Relaxed surfaces of CdV4Mg3F16 (Imm2)

Miller indices refer to the conventional cell with roughly a = 6.8 Å, b = 6.8 Å, c = 12.7 Å. A slab's termination, or an adsorbate's site, needn't be the most stable one. Unless it was free, the lattice is the bulk crystal's, which may come from another functional.

A (100) slab (4 Cd, 64 F, 12 Mg and 16 V atoms), relaxed in r2SCAN+U:
96
Lattice="6.7634 0 0 0 12.8198 0 0 0 27.3754" pbc="T T F"
F 0 3.225 7.331
F 0 12.788 7.277
F 0 6.373 7.421
F 0 9.66 7.351
Mg 0 11.242 8.414
V 0 1.579 8.505
F 2.041 4.665 8.5
F 4.723 4.665 8.5
Mg 0 4.768 8.49
F 2.086 8.14 8.526
F 4.677 8.14 8.526
F 2.128 1.464 8.603
F 4.636 1.464 8.603
Cd 3.382 6.383 8.55
V 0 8.044 8.585
F 2.093 11.346 8.561
F 4.67 11.346 8.561
V 3.382 3.105 8.69
V 3.382 9.73 8.677
Mg 3.382 12.793 8.879
F 0 12.706 9.79
F 0 3.275 9.885
F 0 6.314 9.95
F 0 9.748 9.888
F 3.382 3.275 10.727
F 3.382 6.341 10.732
F 3.382 9.698 10.713
F 3.382 12.749 10.802
Mg 0 6.388 11.933
Cd 0 12.793 11.937
F 1.349 1.728 12.002
F 5.414 1.728 12.002
V 0 3.306 11.955
Mg 3.382 4.822 12.019
F 1.362 4.901 11.994
F 5.402 4.901 11.994
F 1.299 7.927 11.972
F 5.464 7.927 11.972
V 3.382 8.011 11.997
V 0 9.573 11.957
F 1.43 11.1 12.026
F 5.333 11.1 12.026
V 3.382 1.631 12.083
Mg 3.382 11.2 12.114
F 3.382 3.301 13.318
F 3.382 6.359 13.252
F 3.382 9.643 13.327
F 3.382 12.77 13.393
F 0 3.233 14.048
F 0 6.36 13.983
F 0 9.711 14.057
F 0 12.768 14.123
F 1.951 4.69 15.349
F 4.812 4.69 15.349
Mg 0 4.79 15.262
V 0 8.041 15.293
F 2.083 1.517 15.404
F 4.681 1.517 15.404
V 0 1.601 15.379
V 3.382 3.163 15.419
Cd 3.382 6.383 15.438
F 2.032 8.138 15.374
F 4.731 8.138 15.374
V 3.382 9.716 15.421
Mg 0 11.232 15.356
F 2.02 11.311 15.382
F 4.743 11.311 15.382
Mg 3.382 12.798 15.443
F 0 6.339 16.573
F 0 9.685 16.648
F 0 12.751 16.643
F 0 3.289 16.662
F 3.382 12.724 17.426
F 3.382 3.338 17.487
F 3.382 9.685 17.491
F 3.382 6.296 17.585
Mg 0 6.384 18.496
V 0 3.32 18.698
V 0 9.515 18.686
V 3.382 1.634 18.791
F 1.296 1.73 18.849
F 5.468 1.73 18.849
F 1.289 4.936 18.814
F 5.475 4.936 18.814
F 1.254 7.874 18.772
F 5.509 7.874 18.772
Cd 0 12.793 18.825
V 3.382 7.989 18.871
F 1.341 11.075 18.876
F 5.422 11.075 18.876
Mg 3.382 11.178 18.885
Mg 3.382 4.832 18.962
F 3.382 3.25 20.025
F 3.382 9.635 20.045
F 3.382 12.783 19.955
F 3.382 6.378 20.099

A (010) slab (4 Cd, 64 F, 12 Mg and 16 V atoms), relaxed in r2SCAN+U:
96
Lattice="6.7715 0 0 0 12.8198 0 0 0 27.5449" pbc="T T F"
F 0 1.84 7.247
F 0 10.983 7.252
F 0 7.906 7.449
F 0 4.904 7.474
Cd 0 0.01 8.311
F 2.197 0.085 8.586
F 4.574 0.085 8.586
Mg 0 6.423 8.628
V 0 9.519 8.638
F 2.142 9.522 8.636
F 4.63 9.522 8.636
F 2.14 3.137 8.657
F 4.632 3.137 8.657
V 0 3.268 8.658
V 3.386 4.816 8.732
F 2.116 6.484 8.694
F 4.656 6.484 8.694
V 3.386 11.201 8.755
Mg 3.386 1.621 8.905
Mg 3.386 7.996 8.875
F 0 11.2 9.939
F 0 1.619 10.023
F 0 4.924 10.007
F 0 7.909 10.059
F 3.386 4.693 10.749
F 3.386 1.487 10.816
F 3.386 8.117 10.771
F 3.386 11.331 10.8
Mg 0 1.596 11.978
F 1.304 3.136 12.034
F 5.467 3.136 12.034
V 0 4.797 12.048
Mg 0 8.03 12.031
F 1.3 9.562 12.044
F 5.472 9.562 12.044
V 0 11.221 11.982
F 1.341 0.061 12.099
F 5.43 0.061 12.099
V 3.386 3.117 12.127
F 1.241 6.475 12.089
F 5.531 6.475 12.089
V 3.386 9.679 12.132
Mg 3.386 0.021 12.163
Cd 3.386 6.418 12.223
F 3.386 11.313 13.408
F 3.386 1.525 13.479
F 3.386 4.648 13.506
F 3.386 8.168 13.57
F 0 1.758 13.975
F 0 11.058 14.039
F 0 4.903 14.137
F 0 7.935 14.066
Cd 0 0.008 15.322
V 0 3.269 15.413
Mg 0 6.431 15.381
F 2.045 6.471 15.446
F 4.727 6.471 15.446
V 0 9.527 15.418
F 2.145 0.065 15.456
F 4.626 0.065 15.456
Mg 3.386 1.62 15.514
F 2.086 3.152 15.501
F 4.685 3.152 15.501
F 2.081 9.546 15.511
F 4.69 9.546 15.511
V 3.386 11.207 15.497
V 3.386 4.811 15.563
Mg 3.386 8.006 15.567
F 0 4.921 16.745
F 0 7.897 16.729
F 0 1.707 16.774
F 0 11.103 16.796
F 3.386 1.499 17.486
F 3.386 8.029 17.521
F 3.386 11.334 17.538
F 3.386 4.79 17.606
Mg 0 8.031 18.64
Mg 0 1.586 18.67
V 0 4.792 18.789
V 0 11.226 18.813
Mg 3.386 0.013 18.917
F 1.27 0.074 18.851
F 5.501 0.074 18.851
F 1.244 3.112 18.909
V 3.386 3.109 18.907
F 5.528 3.112 18.909
F 1.246 9.547 18.888
F 5.525 9.547 18.888
V 3.386 9.678 18.887
F 1.188 6.495 18.958
F 5.583 6.495 18.958
Cd 3.386 6.42 19.234
F 3.386 1.496 20.096
F 3.386 11.313 20.071
F 3.386 4.573 20.293
F 3.386 8.249 20.298

A (101) slab (2 Cd, 32 F, 6 Mg and 8 V atoms, net moment 0.1 μB), relaxed in r2SCAN+U with the first 18 atoms held:
48
Lattice="6.7634 0 0 -3.3817 7.2491 0 0 0 26.1413" pbc="T T F"
F 3.382 5.03 10.949
V 3.382 1.205 11.364
F 0 4.652 11.681
F 1.962 2.559 12.079
F 4.802 2.559 12.079
Mg 0 2.665 12.135
F 0 0.7 12.567
Cd 3.382 4.064 12.874
F 3.382 0.333 13.268
V 0 5.512 13.639
F -2.039 5.615 13.693
F 2.039 5.615 13.693
F 0 3.41 14.032
V 3.382 7.012 14.431
F 3.382 3.019 14.757
Mg 3.382 1.075 15.124
F 1.353 1.176 15.178
F 5.41 1.176 15.178
F 3.382 3.418 7.355
F 1.472 1.639 7.706
F 5.292 1.639 7.706
V 3.382 1.54 7.857
F 0 6.926 8.302
V 0 2.845 8.465
F 3.382 6.315 8.788
Mg 3.382 4.416 9.037
F -1.321 4.348 9.121
F 1.321 4.348 9.121
F 3.382 2.377 9.641
Mg 0 5.675 9.871
F 0 1.902 10.27
V 3.382 7.08 10.622
F -1.316 6.988 10.682
F 1.316 6.988 10.682
F 0 6.38 15.572
Mg 0 2.444 15.948
F 3.382 5.918 16.158
F -1.278 3.86 16.629
F 1.278 3.86 16.629
V 3.382 3.876 16.66
F 3.382 1.82 16.986
V 0 5.357 17.335
F 0 1.315 17.575
Mg 3.382 6.682 17.939
F -1.39 6.621 18.191
F 1.39 6.621 18.191
F 3.382 4.8 18.462
Cd 3.382 1.075 19.108

A (110) slab (3 Cd, 48 F, 9 Mg and 12 V atoms), relaxed in r2SCAN+U with the first 32 atoms held:
72
Lattice="7.9991 0 0 -2.2737 7.6692 0 0 0 28.4671" pbc="T T F"
F 3.524 2.199 11.528
F 6.015 0.229 11.617
F 1.086 3.967 11.569
F -1.456 5.874 11.562
F 0.855 1.263 12.134
F 6.367 3.064 12.089
F 3.683 5.038 12.065
F 1.227 6.897 12.086
V 2.723 0.957 13.005
Mg 0.137 2.887 13.005
V 5.588 4.79 13.005
Mg 3.008 6.716 13.005
F 4.601 0.702 13.923
F 1.898 2.66 13.875
F -0.535 4.533 13.92
F 4.808 6.545 13.944
F 7.37 1.67 14.44
F 4.819 3.565 14.447
F 2.082 5.676 14.393
F -0.514 7.504 14.481
Mg 7.985 0.018 15.397
V 5.517 1.86 15.397
Cd 2.845 3.855 15.397
V 0.255 5.789 15.397
F 3.684 2.044 16.347
F -1.609 6.038 16.313
F 6.226 0.137 16.355
F 0.882 4.068 16.402
F 0.823 1.208 16.851
F 6.367 3.067 16.871
F 3.721 5.102 16.919
F 1.234 6.903 16.875
F 1.01 1.425 7.333
F 6.513 3.219 7.266
F 3.759 5.09 7.279
F 1.343 7.086 7.273
V 2.782 1.014 8.223
V 5.559 4.751 8.17
Mg 2.911 6.554 8.222
Mg 0.116 2.833 8.271
F 4.784 6.589 8.932
F 4.699 0.705 9.1
F -0.46 4.602 9.06
F 1.978 2.789 9.186
F 7.233 1.864 9.678
F 4.653 3.72 9.723
F 2.246 5.499 9.711
F -0.251 7.461 9.675
V 5.39 1.953 10.617
Mg 2.854 3.845 10.641
V 0.381 5.705 10.613
Cd 5.71 7.665 10.58
V 2.715 0.94 17.782
Mg 0.117 2.864 17.785
V 5.596 4.833 17.792
Mg 3.038 6.74 17.794
F 1.927 2.707 18.623
F 4.624 0.72 18.686
F -0.518 4.568 18.701
F 4.806 6.547 18.691
F 4.61 3.753 19.245
F 2.281 5.545 19.212
F 7.289 1.854 19.274
F -0.354 7.492 19.313
Mg 2.765 3.746 20.021
V 5.357 1.998 20.141
V 0.386 5.716 20.16
Cd 5.685 7.651 20.403
F 3.573 2.328 21.014
F 1.258 4.165 21.09
F 6.123 0.546 21.293
F -1.269 6.005 21.262
